Relaxed structures from a DFT study of gaseous Mo(CF3)F5; name: pentafluoro(trifluoromethyl)molybdenum

They can include metastable forms and fragments. An ion may have rearranged or come apart. Learned potentials proposed many of the starting structures.

The neutral form of Mo(CF3)F5 (1 C, 8 F and 1 Mo atoms, singlet), relaxed in ωB97X-D3(BJ):
10
pbc="F F F"
Mo -0.63 0.585 0.265
F 0.958 -1.006 -1.71
C 0.907 -0.845 -0.399
F 0.643 -2.024 0.17
F 2.09 -0.395 0.027
F 0.092 1.443 -1.182
F -0.491 2.27 0.956
F 0.173 -0.004 1.781
F -2.222 0.328 1.124
F -1.52 -0.351 -1.031

The cation of Mo(CF3)F5 (1 C, 8 F and 1 Mo atoms, charge +1, doublet), relaxed in ωB97X-D3(BJ):
10
pbc="F F F"
Mo -0.609 0.557 1.36
F 0.508 0.223 -2.437
C 0.674 -0.709 -1.556
F 0.549 -1.897 -2.037
F 1.769 -0.552 -0.863
F 0.281 1.817 0.456
F -0.792 1.343 2.951
F 0.316 -0.837 1.932
F -2.29 0.61 0.8
F -0.405 -0.556 -0.606

The anion of Mo(CF3)F5 (1 C, 8 F and 1 Mo atoms, charge -1, doublet), relaxed in ωB97X-D3(BJ):
10
pbc="F F F"
Mo 0.673 0.376 -0.486
F -2.174 0.016 0.518
C -0.962 -0.594 0.674
F -0.743 -0.6 2.022
F -1.187 -1.905 0.349
F 0.918 -1.227 -1.35
F -0.547 0.82 -1.865
F 1.956 -0.227 0.772
F 0.107 1.76 0.598
F 1.96 1.581 -1.232

The neutral form of Mo(CF3)F4 (1 C, 7 F and 1 Mo atoms, doublet), relaxed in ωB97X-D3(BJ):
9
pbc="F F F"
Mo -0.178 -0.259 -0.901
F 0.126 -0.801 1.749
C 0.227 0.38 1.09
F 1.444 0.879 1.287
F -0.658 1.232 1.601
F -0.137 1.078 -2.1
F -1.988 0.061 -0.566
F 1.656 -0.547 -1.117
F -0.494 -2.023 -1.044

The cation of Mo(CF3)F4 (1 C, 7 F and 1 Mo atoms, charge +1, triplet), relaxed in ωB97X-D3(BJ):
9
pbc="F F F"
Mo 0.03 -0.61 -1.609
F 0.235 -0.71 1.672
C -0.017 0.542 1.457
F 1.027 1.29 1.481
F -1.014 0.995 2.12
F -0.395 0.614 -2.864
F -0.483 0.586 0.026
F 1.743 -0.757 -1.041
F -1.126 -1.948 -1.242

The anion of Mo(CF3)F4 (1 C, 7 F and 1 Mo atoms, charge -1, triplet), relaxed in ωB97X-D3(BJ):
9
pbc="F F F"
Mo -0.184 -0.291 -0.982
F 0.532 -0.733 1.842
C 0.189 0.304 1.025
F 1.211 1.199 1.137
F -0.876 0.901 1.634
F 0.165 1.435 -1.734
F -2.058 0.098 -1.035
F 1.638 -0.797 -1.284
F -0.618 -2.117 -0.602
